Relaxed structures from a DFT study of an O vacancy near the interface of amorphous Al2O3 on amorphous InGaZnO4

They can include metastable forms and reference structures, such as a clean host or a free molecule. Learned potentials proposed many of the starting structures, and made any amorphous part.

A periodic cell (Al52Ga20In20O157Zn20, charge +1, net moment 1 μB), relaxed in HSE06:
269
Lattice="11 0 0 0 11 0 0 0 25.6374" pbc="T T T"
O 7.576 9.459 0.216
O 0.261 9.897 0.224
Ga 8.3 3.748 0.3
In 2.583 3.948 0.488
O 5.682 7.187 0.617
Zn 6.922 0.225 0.667
Zn 3.544 0.544 0.667
In 9.404 9.069 1.046
Ga 5.683 5.306 1.059
O 8.972 5.325 1.065
In 10.947 6.125 1.144
In 3.568 7.514 1.071
O 1.384 7.702 1.116
O 5.839 3.221 1.164
O 3.833 5.391 1.288
O 3.058 2.208 1.636
O 9.081 2.682 1.608
Zn 10.992 2.881 1.614
O 3.33 9.813 1.588
O 0.384 0.949 1.719
Zn 1.452 9.64 1.821
O 0.913 4.477 2.182
O 5.809 0.292 2.329
O 9.649 7.53 2.517
O 8.787 10.569 2.468
Ga 5.798 2.114 2.563
O 6.372 5.578 2.845
Zn 8.43 5.803 2.914
Ga 10.353 0.291 3.072
O 4.278 7.707 3.075
Ga 2.838 2.028 3.434
Zn 8.843 2.868 3.511
O 0.395 9.726 3.486
In 4.251 9.887 3.471
O 1.059 6.722 3.72
O 7.15 2.07 3.818
O 4.593 2.678 3.878
Ga 10.735 7.977 3.949
Zn 4.98 4.689 3.957
Ga 1.347 4.88 3.966
O 2.896 0.362 4.146
In 7.357 10.919 4.121
O 9.293 4.562 4.251
Zn 2.874 7.127 4.284
In 6 7.343 4.277
O 1.634 3.017 4.355
O 6.004 9.4 4.42
O 10.104 1.46 4.471
O 3.205 5.19 4.574
O 7.875 6.922 5.001
Zn 1.587 10.191 5.033
O 2.956 8.847 5.135
Ga 5.707 2.431 5.492
O 6.156 4.24 5.515
O 8.724 10.08 5.485
Zn 0.133 2.959 5.657
O 10.607 8.131 5.744
O 6.571 0.904 5.946
O 0.851 4.92 5.897
In 8.234 5.029 5.935
O 5.042 6.873 6.121
In 2.785 4.066 6.387
In 9.75 0.548 6.459
In 8.623 8.246 6.549
O 4.149 2.362 6.595
Zn 0.263 6.559 6.71
O 0.791 10.752 6.726
In 3.865 8.332 6.936
O 9.746 2.606 7.032
Zn 2.755 0.965 7.103
O 1.502 2.537 7.171
Zn 5.629 5.417 7.349
O 4.143 10.431 7.311
O 9.369 6.336 7.359
O 1.716 7.723 7.614
In 6.357 10.855 7.679
O 7.424 4.442 7.763
O 7.057 8.858 7.82
Ga 0.803 9.331 7.919
O 3.991 4.534 8.024
O 8.435 0.446 8.137
In 8.081 2.57 8.48
Ga 4.418 2.742 8.551
O 6.082 1.912 8.671
O 10.129 9.099 8.691
In 0.233 3.026 8.775
Zn 8.533 5.537 8.989
O 4.194 8.365 9.036
O 3.32 1.209 9.136
O 5.928 6.147 9.246
Ga 3.876 10.263 9.205
O 1.965 9.801 9.352
O 10.931 1.156 9.641
O 9.422 3.805 9.609
Zn 2.246 7.634 9.566
In 6.293 8.172 9.639
O 5.681 10.428 9.816
O 1.657 3.922 9.966
In 9.356 10.911 9.96
Zn 1.639 0.527 10.157
O 8.327 7.065 10.232
Ga 9.976 7.931 10.177
Ga 4.683 5.322 10.295
O 4.513 3.461 10.368
O 0.487 6.965 10.406
Zn 6.128 1.286 10.581
O 8.085 1.482 10.605
O 3.214 6.457 10.75
Ga 2.844 3.021 11.125
O 9.731 9.392 11.349
In 9.226 2.848 11.646
In 1.209 5.365 11.559
O 2.169 1.435 11.732
Zn 7.536 6.257 11.941
O 5.905 8.507 11.938
O 3.403 9.406 11.876
O 5.435 5.947 11.986
Ga 4.229 7.567 11.951
O 10.942 3.742 12.184
O 5.287 1.299 12.305
O 8.128 4.497 12.386
Zn 5.012 10.39 12.429
O 2.785 4.243 12.469
O 10.143 1.175 12.874
Ga 0.981 1.304 13.118
Ga 9.794 8.92 13.141
O 8.303 7.726 13.225
Zn 4.244 4.995 13.322
Ga 2.298 9.133 13.348
O 0.562 8.284 13.439
O 3.285 7.352 13.497
O 0.657 5.608 13.673
Ga 6.688 8.427 13.741
Ga 5.931 2.142 13.765
O 7.769 2.25 13.913
Al 0.065 4.001 13.926
O 1.553 10.773 13.952
O 5.86 3.999 14.112
Al 7.886 4.07 14.063
O 6.243 10.174 14.082
O 1.062 2.631 14.362
Al 0.693 6.991 14.665
O 9.479 9.893 14.652
In 9.304 1.027 14.822
O 9.541 3.913 14.86
O 7.54 5.562 15.05
O 3.129 9.216 15.114
O 5.76 7.519 15.187
O 4.085 5.661 15.279
Al 3.675 7.485 15.322
O 5.338 1.484 15.42
Al 5.807 5.382 15.46
O 10.249 7.234 15.631
Al 1.977 10.432 15.686
Al 6.189 10.927 15.677
O 2.002 6.777 15.779
O 3.085 3.4 15.899
Al 8.716 6.458 16.029
Al 1.412 2.525 16.129
Al 2.479 5.053 16.129
Al 9.845 8.95 16.135
O 7.828 0.278 16.235
O 2.26 1.001 16.336
O 10.535 1.878 16.417
O 0.716 4.264 16.385
O 8.178 8.146 16.41
O 0.495 9.653 16.385
Al 4.586 2.754 16.487
Al 9.876 3.575 16.683
O 5.754 4.148 16.808
O 5.553 9.716 16.778
Al 6.462 8.139 16.878
O 8.076 2.762 17.243
O 8.882 5.142 17.227
O 4.019 7.648 17.29
Al 7.3 4.249 17.642
O 2.752 10.152 17.694
Al 7.905 1.108 17.79
Al 4.217 9.3 17.847
O 2.611 5.218 17.894
O 4.306 1.926 17.982
O 1.533 2.532 18.119
Al 1.016 9.565 18.09
Al 2.636 1.034 18.183
Al 2.788 6.879 18.349
O 10.281 3.481 18.523
Al 1.147 4.317 18.511
O 10.195 9.054 18.51
O 6.484 0.482 18.645
O 1.415 7.938 18.578
Al 10.895 1.782 18.717
O 6.677 8.342 18.675
O 9.34 0.782 18.752
O 0.104 5.746 18.814
O 0.871 0.173 18.858
Al 9.485 5.041 19.221
O 7.413 4.8 19.31
Al 7.258 6.774 19.336
Al 10.736 7.417 19.273
O 8.977 6.827 19.413
Al 5.128 1.469 19.505
O 4.561 9.329 19.63
Al 9.508 10.262 19.636
Al 6.373 9.922 19.792
O 3.352 0.847 19.909
O 3.488 6.737 19.968
O 1.828 4.266 20.309
O 6.015 2.778 20.449
O 0.438 1.882 20.488
O 5.953 6.365 20.451
O 8.008 10.081 20.451
Al 0.972 0.166 20.744
Al 6.112 4.588 20.831
Al 4.843 7.746 20.77
O 2.06 9.727 20.849
O 5.595 0.325 20.888
O 9.772 4.687 20.941
Al 2.938 5.451 21.038
O 0.141 7.438 20.992
Al 3.749 10.425 20.968
O 10.438 10.335 21.083
O 6.221 8.763 21.425
Al 1.295 3.016 21.451
O 4.353 4.522 21.619
Al 6.612 1.644 21.827
Al 0.077 5.757 21.82
Al 1.67 8.151 21.782
O 3.627 8.281 22.013
Al 7.605 9.605 22.115
O 8.271 2.329 22.249
O 1.854 6.271 22.163
O 7.184 4.825 22.311
Al 8.875 4.188 22.395
O 0.997 0.416 22.547
O 2.668 2.44 22.488
O 0.45 3.984 22.631
O 3.868 10.937 22.757
Al 4.126 3.333 22.915
Al 10.602 10.211 22.879
O 7.002 0.087 22.989
O 9.057 9.057 22.981
O 5.601 2.374 23.118
O 9.785 5.929 23.074
Al 2.458 0.84 23.306
O 0.754 8.82 23.272
O 5.029 6.442 23.557
Al 4.15 7.909 23.638
Al 6.574 5.751 23.706
Al 5.357 10.835 23.725
Al 9.281 7.446 23.759
Al 8.71 1.718 23.869
O 9.989 0.515 24.176
O 9.318 3.536 24.192
O 7.58 7.153 24.179
O 5.374 9.125 24.224
Al 0.105 3.917 24.323
O 4.055 3.458 24.675
O 2.833 8.045 24.765
O 2.139 0.524 24.963
Al 5.715 2.638 25.017
Al 1.04 8.379 25.01
O 6.686 4.607 25.095
O 5.201 0.802 25.218
O 7.504 1.955 25.169
O 1 5.118 25.217
O 10.262 7.649 25.224
Al 6.56 8.216 25.18
O 0.569 2.554 25.325
Al 0.431 0.729 25.489

A periodic cell (Al104Ga40In40O315Zn40, charge +2), relaxed in HSE06:
539
Lattice="11 11 0 -11 11 0 0 0 25.6374" pbc="T T T"
Ga -2.645 3.74 0.238
O -3.427 9.463 0.221
O 0.261 9.908 0.196
O 0.256 20.88 0.219
O 7.56 9.451 0.276
Ga -2.718 14.7 0.308
O 5.55 7.135 0.36
In 2.552 3.931 0.49
In 2.579 14.959 0.487
O -5.311 7.181 0.628
Zn 6.878 11.239 0.645
Zn 3.573 11.553 0.633
Zn -4.113 11.207 0.668
Zn -7.464 11.54 0.671
Ga -5.348 16.3 1.01
O -2.093 16.309 1.022
O -2.039 5.324 1.078
In -0.07 6.12 1.146
In -7.427 7.509 1.073
In 3.519 7.501 1.064
O 1.37 7.712 1.1
In -1.598 9.071 1.052
Ga 5.687 16.3 1.072
In -0.077 17.109 1.143
O 1.38 18.686 1.113
In -1.587 20.07 1.063
O -5.09 14.25 1.153
O 5.816 14.236 1.173
O 3.809 5.376 1.291
O 3.831 16.394 1.295
O 3.328 9.81 1.545
O -1.924 2.679 1.594
Zn -0.02 2.869 1.609
O -7.665 9.807 1.588
O -7.919 13.211 1.636
O 3.052 13.209 1.62
O -1.893 13.66 1.612
Zn 0.014 13.863 1.613
O 0.382 0.937 1.713
O 0.407 11.931 1.709
Zn -9.543 9.631 1.812
Zn 1.451 9.678 1.802
O 0.906 4.462 2.181
O 0.899 15.476 2.18
O -5.197 11.304 2.33
O 5.766 11.3 2.286
O -1.35 7.53 2.517
O -2.207 10.569 2.473
O 8.806 10.552 2.49
O -1.345 18.5 2.506
Ga -5.188 13.126 2.553
Ga 5.797 13.115 2.56
O -4.648 16.63 2.784
O -4.629 5.578 2.859
Zn -2.573 5.788 2.921
Zn -2.595 16.789 2.89
O 4.302 7.712 3.03
O -6.714 7.705 3.078
Ga -0.637 11.289 3.067
Ga 10.369 11.286 3.085
In 4.26 9.895 3.428
Ga -8.148 13.026 3.436
Ga 2.842 13.024 3.419
Zn -2.158 2.868 3.495
O 0.402 9.721 3.475
In -6.746 9.881 3.475
Zn -2.136 13.854 3.515
O 0.406 20.71 3.48
O 1.071 6.718 3.691
O 1.074 17.713 3.714
O 7.16 13.041 3.793
O -3.84 13.07 3.812
Ga -0.254 7.972 3.942
O -6.393 13.688 3.863
O 4.594 13.669 3.878
Zn -6.011 15.704 3.932
Ga -0.254 18.959 3.939
Ga 1.356 4.877 3.958
Zn 4.991 15.681 3.972
Ga 1.351 15.873 3.964
In -3.634 10.92 4.128
In 7.381 10.918 4.128
O -8.101 11.357 4.14
O 2.895 11.351 4.111
Zn 2.891 7.123 4.247
O -1.715 15.57 4.221
O -1.71 4.55 4.261
In -4.994 7.339 4.287
In 6.007 7.357 4.277
O 1.633 14.007 4.346
Zn 2.885 18.118 4.284
O 1.652 3.016 4.361
O -4.986 9.4 4.413
O 6.014 9.411 4.379
O -0.883 1.46 4.475
O -0.885 12.453 4.468
O 3.214 5.193 4.559
O 3.21 16.181 4.571
O -3.122 6.913 5.014
Zn -9.405 10.177 5.032
Zn 1.602 10.183 5.02
O -3.12 17.925 4.989
O -8.032 8.839 5.136
O 2.969 8.836 5.099
O -2.274 10.074 5.496
O 8.744 10.083 5.494
Ga -5.283 13.436 5.484
Ga 5.694 13.417 5.502
O -4.834 15.249 5.486
O 6.166 15.215 5.517
Zn 0.132 2.966 5.658
O -0.389 8.12 5.735
Zn 0.151 13.95 5.673
O -0.379 19.12 5.73
O 0.859 4.922 5.882
In -2.771 5.017 5.947
O -4.417 11.911 5.947
O 6.572 11.895 5.935
O 0.856 15.913 5.89
In -2.751 16.032 5.92
O -5.95 6.858 6.132
O 5.043 6.868 6.101
In 2.788 4.058 6.378
In 2.796 15.06 6.384
In -1.24 11.541 6.459
In 9.771 11.55 6.472
In -2.353 19.243 6.545
In -2.368 8.236 6.562
O 4.141 13.344 6.593
O -6.844 13.359 6.584
Zn 0.261 6.55 6.708
O -10.19 10.744 6.727
O 0.807 10.748 6.715
Zn 0.284 17.558 6.71
In -7.127 8.325 6.939
In 3.851 8.318 6.914
O -1.257 2.61 7.036
O -1.243 13.594 7.03
Zn -8.248 11.964 7.107
Zn 2.75 11.958 7.102
O 1.5 2.541 7.173
O 1.507 13.543 7.185
O -6.843 10.425 7.306
O 4.135 10.415 7.277
Zn -5.361 16.408 7.324
O -1.615 17.326 7.343
Zn -5.371 5.419 7.392
O -1.622 6.324 7.371
O 1.719 7.719 7.6
O 1.729 18.718 7.62
In -4.631 10.845 7.677
In 6.367 10.843 7.662
O -3.562 15.43 7.742
O -3.58 4.444 7.778
O -3.937 8.845 7.835
O 7.064 8.843 7.789
Ga 0.811 9.329 7.914
Ga 0.822 20.33 7.933
O 4.004 4.527 8.012
O 3.991 15.513 8.017
O -2.554 11.438 8.14
O 8.44 11.437 8.134
In -2.901 13.565 8.474
In 8.077 13.562 8.492
Ga -6.572 13.734 8.545
Ga 4.416 13.737 8.565
O -0.866 9.089 8.675
O -4.904 12.909 8.667
O 6.08 12.9 8.665
O -0.86 20.077 8.681
In 0.223 3.009 8.79
In 0.267 14.036 8.806
Zn -2.455 5.517 9.01
O 4.188 8.348 9.012
O -6.797 8.359 9.034
Zn -2.458 16.533 8.968
O -7.669 12.204 9.127
O 3.328 12.187 9.125
O 5.944 6.138 9.219
Ga 3.875 10.248 9.165
Ga -7.11 10.259 9.2
O -5.08 6.129 9.292
O 1.968 9.796 9.348
O -9.016 9.796 9.36
O -0.042 1.106 9.585
O -1.59 3.779 9.631
Zn 2.24 7.61 9.553
In 6.291 8.164 9.604
O -1.56 14.809 9.602
Zn 2.278 18.631 9.581
In -4.707 8.157 9.662
O -0.049 12.159 9.654
O -5.31 10.424 9.818
O 5.685 10.4 9.763
O 1.656 3.912 9.964
In -1.628 10.915 9.959
In 9.37 10.896 9.955
O 1.696 14.914 10.007
O -2.666 7.05 10.245
Ga -1.023 7.918 10.16
Zn -9.341 11.522 10.172
Zn 1.665 11.53 10.165
O -2.658 18.052 10.215
Ga -1.001 18.91 10.172
Ga 4.69 5.319 10.265
O 0.484 6.942 10.395
O 4.529 14.441 10.385
O -6.483 14.461 10.36
Ga 4.715 16.3 10.387
O 0.516 17.96 10.418
Zn 6.126 12.234 10.567
Zn -4.85 12.281 10.575
O 8.08 12.444 10.603
O -2.893 12.495 10.604
O 3.222 6.439 10.722
O 3.236 17.452 10.781
Ga 2.855 3.03 11.129
Ga 2.872 14.024 11.19
O -1.244 9.388 11.329
O -1.249 20.375 11.336
In 1.16 5.323 11.556
In -1.737 13.861 11.637
In 1.277 16.383 11.598
In -1.836 2.797 11.713
O -8.812 12.44 11.738
O 2.189 12.423 11.754
Ga 4.217 7.55 11.925
O -5.103 8.497 11.946
O 5.881 8.531 11.894
O -7.603 9.393 11.892
O 3.362 9.354 11.887
Zn -3.453 17.232 11.91
O 5.452 5.953 11.955
Zn -3.442 6.237 11.987
Ga -6.762 7.535 12.009
O -5.542 5.933 12.053
O -0.067 3.656 12.168
O -0.016 14.747 12.179
O 5.279 12.205 12.284
O -5.705 12.298 12.286
O -2.868 4.478 12.434
Zn 4.954 10.347 12.437
Zn -5.998 10.387 12.415
O -2.838 15.498 12.411
O 2.769 4.251 12.473
O 2.871 15.271 12.512
O -0.838 1.126 12.868
O -0.851 12.2 12.881
Ga 0.987 1.317 13.116
Ga -1.206 8.908 13.115
Ga 0.989 12.279 13.132
Ga -1.194 19.915 13.128
O -2.702 7.745 13.217
O -2.691 18.713 13.185
Zn 4.205 5.072 13.312
O 0.548 8.236 13.439
Ga -8.704 9.128 13.368
Ga 2.262 9.083 13.352
Zn 4.396 15.865 13.447
O 3.288 7.264 13.474
O 3.274 18.371 13.538
O 0.555 19.274 13.48
O 0.552 5.568 13.638
Ga 6.699 8.441 13.64
Ga -4.316 8.436 13.749
O 0.667 16.602 13.692
Ga 5.962 12.983 13.767
Ga -5.075 13.139 13.75
Al -0.016 3.957 13.909
O 7.807 13.152 13.863
O -3.242 13.258 13.947
Al 0.098 14.986 13.923
O 1.536 10.733 13.96
O -9.452 10.778 13.952
Al -3.232 4.027 14.101
O -4.752 10.192 14.056
O 6.256 10.153 14.117
O 5.885 14.788 14.066
O -5.165 14.995 14.069
Al -3.076 15.065 14.083
O 1.022 2.627 14.391
O 1.094 13.616 14.364
O -1.457 9.918 14.609
O 9.461 9.888 14.629
Al 0.64 6.924 14.657
Al 0.682 17.973 14.704
In -1.698 12.032 14.828
In 9.334 12.029 14.837
O -1.512 3.833 14.874
O -1.423 14.89 14.862
O -3.521 5.562 15.049
O 5.716 7.525 15.011
O -7.895 9.23 15.148
O 3.128 9.173 15.095
O -5.237 7.62 15.223
O -3.482 16.501 15.155
O 4.105 5.639 15.348
Al 3.648 7.439 15.295
Al -7.33 7.509 15.346
O -5.7 12.461 15.388
O 4.165 16.696 15.354
O 5.373 12.383 15.474
Al -5.219 16.193 15.465
O -0.79 7.197 15.621
O 1.985 6.724 15.725
Al -9.056 10.441 15.686
Al 1.979 10.391 15.693
Al -4.826 10.927 15.653
Al 6.265 10.86 15.733
O -0.772 18.209 15.676
Al -5.144 5.681 15.849
O 2.012 17.751 15.793
O 3.066 3.387 15.931
O 3.127 14.384 15.88
Al -2.364 6.475 16.086
Al -1.121 8.936 16.059
Al 1.468 13.503 16.128
Al 2.542 16.042 16.138
Al -2.307 17.446 16.134
Al -1.181 19.951 16.108
Al 1.385 2.519 16.162
Al 2.474 5.041 16.185
O -3.184 11.259 16.218
O 7.881 11.257 16.301
O 2.289 11.959 16.333
O -2.774 8.248 16.38
O 8.16 8.178 16.393
O 0.519 9.6 16.425
O -8.756 11.996 16.357
O -0.415 12.845 16.423
O 0.756 15.237 16.409
O 0.463 20.661 16.389
O -0.467 1.863 16.47
O 0.718 4.257 16.457
Al -6.463 13.665 16.497
Al 4.638 13.733 16.474
Al 6.406 7.984 16.587
Al -1.153 3.568 16.711
Al -1.078 14.541 16.678
O -5.472 9.764 16.792
O -5.238 14.998 16.805
O 5.763 15.099 16.817
Al -4.464 8.24 16.92
O 5.725 9.602 16.899
O -2.072 5.118 17.213
O -2.858 13.706 17.193
O -7.008 7.671 17.304
O 4.027 7.653 17.29
O 8.068 13.782 17.26
O -2.087 16.076 17.257
O -4.313 6.411 17.353
Al -3.679 15.156 17.604
O -4.395 17.564 17.587
Al -3.698 4.302 17.651
O -8.282 10.149 17.737
O 2.804 10.114 17.711
Al -3.078 12.069 17.781
Al 7.901 12.147 17.822
O 2.627 5.229 17.948
Al -6.799 9.317 17.854
Al 4.282 9.287 17.87
O 2.65 16.209 17.904
O -6.724 12.859 18
O 4.284 12.931 17.995
Al 1.053 9.514 18.145
O 1.58 13.506 18.115
Al 0.99 20.552 18.094
O 1.523 2.512 18.16
Al -8.394 12.011 18.216
Al 2.664 11.987 18.186
Al 2.774 17.882 18.348
Al 1.131 4.309 18.52
Al 2.895 6.868 18.451
O -0.68 14.435 18.519
Al 1.194 15.286 18.494
O -0.824 20.026 18.514
O -0.733 3.466 18.558
O 1.472 7.876 18.621
O -0.732 9.049 18.616
O 1.381 18.916 18.561
Al -0.131 1.78 18.744
O -4.239 8.518 18.7
O -4.5 11.519 18.675
O 6.468 11.561 18.71
O -1.632 11.735 18.728
Al -0.073 12.741 18.67
O 0.929 11.173 18.839
O 9.296 11.789 18.824
O 0.136 16.708 18.832
O 0.101 5.715 18.884
O -10.191 11.15 18.885
Al -3.771 6.808 19.125
Al -1.455 15.962 19.204
Al -3.718 17.42 19.191
O -3.525 4.772 19.344
Al -1.548 5.029 19.253
O -2.043 6.83 19.333
Al -0.277 7.39 19.278
O -3.565 15.6 19.316
O -2.048 17.769 19.327
Al -0.279 18.383 19.253
Al -5.898 12.438 19.526
Al 5.081 12.548 19.542
O -6.448 9.331 19.639
O 4.771 9.396 19.591
Al 9.502 10.235 19.622
Al -1.514 10.242 19.668
Al -4.617 9.945 19.812
O 3.442 11.72 19.948
O -7.682 11.821 19.947
Al 6.315 10.234 20.013
O 3.453 17.771 19.979
O 3.633 6.717 20.078
O 1.853 4.244 20.326
O -5.049 6.436 20.312
O 7.977 9.823 20.34
O 1.856 15.252 20.302
O 5.931 13.948 20.386
O 0.417 1.871 20.521
O 6.114 6.352 20.462
O -3.004 10.151 20.516
O 0.458 12.883 20.467
O -5.034 13.745 20.482
O 1.934 9.653 20.736
Al 0.947 11.172 20.726
Al -6.156 7.774 20.755
O -8.997 9.704 20.846
Al -10.073 11.155 20.763
Al -4.871 15.519 20.847
Al 6.139 15.724 20.771
O -5.423 11.308 20.91
O -1.24 15.68 20.943
O -1.235 4.68 20.978
O 0.073 7.429 21.009
Al 3.621 10.18 20.986
Al -7.29 10.382 20.99
O 5.811 11.572 21.042
Al 2.928 16.468 21.031
O 0.098 18.424 20.982
Al 2.942 5.428 21.057
O -0.59 10.389 21.112
O 10.356 10.36 21.117
Al 5.005 7.522 21.215
Al 1.309 14.013 21.44
Al 1.278 3.015 21.462
O -4.793 8.772 21.467
O 6.161 8.897 21.593
O 4.361 15.611 21.642
O 4.37 4.512 21.661
Al 6.625 12.986 21.743
Al 0.06 5.754 21.817
Al 1.578 8.139 21.76
Al -4.394 12.61 21.83
Al 0.061 16.747 21.814
Al 1.648 19.129 21.77
O -7.383 8.312 22.006
O 3.585 8.477 21.979
O 1.861 6.311 22.135
Al -3.409 9.61 22.147
Al 7.69 9.566 22.128
O -2.746 13.331 22.24
O 1.829 17.271 22.154
O -3.831 4.861 22.296
O 8.276 13.367 22.271
O -3.827 15.811 22.317
Al -2.133 15.181 22.406
Al -2.122 4.233 22.46
O 1.063 11.389 22.517
O -8.356 13.407 22.491
O 2.699 13.466 22.472
O 0.49 4.022 22.647
O -10.017 11.37 22.566
O 0.453 14.974 22.622
O 3.912 10.947 22.69
O -7.151 10.922 22.776
Al -0.399 10.235 22.884
Al -6.894 14.275 22.907
Al 4.126 14.406 22.916
Al -0.386 21.169 22.901
O 5.102 6.742 23.017
O -1.948 9.083 23.007
O -3.996 11.101 23.023
O -1.896 19.989 22.982
O -1.214 5.976 23.064
O 7.227 11.052 23.138
O -5.417 13.334 23.122
O 5.619 13.445 23.117
O -1.23 16.895 23.082
O 0.738 8.827 23.264
Al -8.562 11.816 23.317
Al 2.514 11.858 23.272
O 0.759 19.779 23.277
O -5.966 6.484 23.561
Al -6.85 7.947 23.633
Al 4.122 8.112 23.627
Al 5.435 10.928 23.628
Al -4.493 16.821 23.623
Al -4.436 5.765 23.712
Al -5.654 10.858 23.735
Al -1.728 7.468 23.762
Al 8.483 12.379 23.775
Al -1.726 18.399 23.784
Al -2.295 12.718 23.852
O -0.987 11.543 24.15
O -3.46 18.181 24.149
O -1.684 3.671 24.208
O -3.423 7.159 24.191
O 9.955 11.446 24.171
O -1.682 14.525 24.187
Al 0.087 3.922 24.328
O -5.632 9.151 24.251
O 5.367 9.235 24.254
Al 0.102 14.912 24.315
O 2.814 8.027 24.734
O -6.967 14.469 24.661
O 4.049 14.497 24.672
O 2.837 19.05 24.77
O 2.165 11.534 24.927
Al 1.015 8.381 25.002
O -8.877 11.519 24.977
Al -5.289 13.673 24.998
Al 5.725 13.702 25.024
O -4.457 15.65 24.991
Al 1.045 19.356 25.017
O -4.336 4.593 25.082
O 0.997 5.119 25.226
O -0.748 7.658 25.23
Al -4.448 8.218 25.187
Al 6.55 8.273 25.158
O -5.8 11.827 25.233
O 5.204 11.854 25.151
O -3.497 12.994 25.158
O 7.503 12.95 25.159
O 0.983 16.122 25.212
O -0.755 18.627 25.242
O 0.553 2.545 25.316
O 0.585 13.558 25.321
Al 0.405 0.721 25.483
Al 0.459 11.735 25.469
